Relaxed surfaces of LaHfTaMoW2S10 (P21/m)

Miller indices refer to the conventional cell with roughly a = 8.7 Å, b = 14.4 Å, c = 5.7 Å, beta = 109.1°. A slab's termination, or an adsorbate's site, needn't be the most stable one. Unless it was free, the lattice is the bulk crystal's, which may come from another functional.

A (010) slab (4 Hf, 4 La, 4 Mo, 40 S, 4 Ta and 8 W atoms), relaxed in r2SCAN+rVV10:
64
Lattice="8.6537 0 0 -3.7396 10.7239 0 0 0 30.1591" pbc="T T F"
La -3.706 10.708 8.154
S 7.397 3.457 9.842
S 6.695 0.337 9.871
S 1.325 1.472 9.921
S 4.311 2.445 9.894
S 1.764 4.62 9.883
S 4.806 5.695 9.857
S -0.578 6.815 9.869
S 2.422 7.805 9.878
S 5.536 8.774 9.893
S -0.074 9.981 9.876
W 6.132 2.119 11.442
Mo 0.574 3.212 11.447
Ta 3.611 4.214 11.435
Hf 6.764 5.317 11.387
W 1.237 6.395 11.429
W 4.216 7.459 11.445
Mo -1.243 8.573 11.441
W 3.152 1.011 11.463
Ta 1.757 9.56 11.457
Hf 4.913 10.668 11.49
S 6.693 0.34 13.035
S 1.318 1.471 13.007
S 4.316 2.448 13.002
S 7.392 3.463 13.013
S 1.769 4.626 12.998
S 4.815 5.694 13.006
S -0.576 6.814 12.971
S 2.416 7.795 13.011
S 5.542 8.777 13.022
S -0.071 9.971 13.028
La 6.766 5.38 15.069
La -3.722 10.706 15.09
S -0.608 1.899 17.146
S 0.091 5.022 17.124
S 3.116 6.114 17.131
S -2.498 7.309 17.137
S 0.628 8.291 17.148
S 5.015 0.736 17.161
S 2.468 2.914 17.157
S 5.466 3.891 17.152
S 3.62 9.272 17.188
S -1.77 10.392 17.153
Ta 3.173 1.148 18.724
Mo 6.21 2.15 18.712
W 0.651 3.243 18.717
W 3.632 4.351 18.696
Hf -1.868 5.417 18.669
Ta 1.288 6.526 18.702
Mo 4.288 7.513 18.718
W -1.172 8.626 18.714
W 1.807 9.691 18.73
Hf 0.02 0.045 18.772
S 5.459 3.889 20.238
S 5.02 0.742 20.276
S -0.614 1.905 20.317
S 2.473 2.917 20.265
S 0.089 5.025 20.288
S 3.118 6.105 20.283
S -2.492 7.312 20.266
S 0.623 8.281 20.282
S 3.622 9.271 20.29
S -1.762 10.39 20.302
La 6.751 5.378 22.005

A (010) slab (8 Hf, 8 La, 8 Mo, 80 S, 8 Ta and 16 W atoms), relaxed in r2SCAN+rVV10 with the first 66 atoms held:
128
Lattice="8.6537 0 0 -3.7396 10.7239 0 0 0 44.6782" pbc="T T F"
La 0 0 15.08
La -1.87 5.362 15.08
S 4.998 0.747 17.14
S -0.619 1.928 17.134
S 2.484 2.925 17.146
S 0.098 5.028 17.136
S 3.128 6.109 17.14
S -2.488 7.29 17.134
S 0.614 8.287 17.146
S -1.771 10.39 17.136
S 5.474 3.901 17.166
S 3.605 9.263 17.166
Hf 0.011 0.054 18.709
Ta 3.166 1.166 18.709
Mo 6.181 2.146 18.709
W 0.68 3.25 18.709
W 3.648 4.346 18.709
Hf -1.859 5.416 18.709
Ta 1.297 6.528 18.709
Mo 4.312 7.508 18.709
W -1.19 8.612 18.709
W 1.778 9.708 18.709
S 4.998 0.747 20.278
S -0.619 1.928 20.284
S 2.484 2.925 20.273
S 5.474 3.901 20.252
S 0.098 5.028 20.282
S 3.128 6.109 20.278
S -2.488 7.29 20.284
S 0.614 8.287 20.273
S 3.605 9.263 20.252
S -1.771 10.39 20.282
La 0 0 22.339
La -1.87 5.362 22.339
S 6.686 0.334 24.396
S 1.31 1.461 24.426
S 4.3 2.437 24.406
S 7.403 3.434 24.394
S 1.786 4.615 24.4
S 4.816 5.696 24.396
S -0.56 6.823 24.426
S 2.43 7.799 24.406
S 5.533 8.796 24.394
S -0.084 9.977 24.4
W 3.136 1.016 25.969
W 6.104 2.112 25.969
Mo 0.603 3.216 25.969
Ta 3.618 4.196 25.969
Hf 6.773 5.308 25.969
W 1.267 6.378 25.969
W 4.234 7.474 25.969
Mo -1.267 8.578 25.969
Ta 1.748 9.557 25.969
Hf 4.904 10.67 25.969
S 6.686 0.334 27.542
S 1.31 1.461 27.512
S 4.3 2.437 27.532
S 7.403 3.434 27.544
S 1.786 4.615 27.538
S 4.816 5.696 27.542
S -0.56 6.823 27.512
S 2.43 7.799 27.532
S 5.533 8.796 27.544
S -0.084 9.977 27.538
La 0 0 29.599
La -1.87 5.362 29.599
La -3.705 10.71 8.155
S 7.397 3.463 9.842
S 6.692 0.341 9.868
S 1.325 1.478 9.92
S 4.307 2.453 9.894
S 1.764 4.627 9.886
S 4.806 5.7 9.862
S -0.579 6.82 9.873
S 2.421 7.807 9.88
S 5.534 8.777 9.896
S -0.077 9.984 9.876
W 6.13 2.124 11.439
Mo 0.574 3.216 11.447
Ta 3.611 4.22 11.439
Hf 6.764 5.321 11.391
W 1.235 6.4 11.433
W 4.215 7.463 11.45
Mo -1.245 8.578 11.444
W 3.151 1.016 11.463
Ta 1.754 9.563 11.456
Hf 4.911 10.674 11.488
S 6.687 0.346 13.03
S 1.318 1.476 13.006
S 4.315 2.452 13.002
S 7.392 3.462 13.012
S 1.767 4.63 13.002
S 4.818 5.698 13.013
S -0.579 6.818 12.976
S 2.414 7.8 13.014
S 5.539 8.785 13.025
S -0.072 9.977 13.028
S 0.097 5.016 31.648
S 3.117 6.109 31.65
S 5.017 0.732 31.677
S -0.608 1.9 31.666
S 2.469 2.91 31.676
S 5.466 3.886 31.672
S -2.495 7.301 31.653
S 0.63 8.286 31.664
S 3.624 9.268 31.702
S -1.773 10.388 31.665
Ta 3.173 1.142 33.239
Mo 6.21 2.146 33.231
W 0.654 3.238 33.239
W 3.633 4.346 33.216
Hf -1.866 5.412 33.19
Ta 1.29 6.522 33.222
Mo 4.29 7.508 33.234
W -1.171 8.622 33.228
W 1.81 9.686 33.245
Hf 0.02 0.041 33.287
S 5.02 0.735 34.792
S -0.613 1.899 34.837
S 2.477 2.909 34.784
S 5.459 3.884 34.758
S 0.092 5.021 34.81
S 3.121 6.102 34.802
S -2.489 7.309 34.782
S 0.623 8.279 34.798
S 3.624 9.266 34.805
S -1.762 10.385 34.816
La 6.75 5.376 36.524
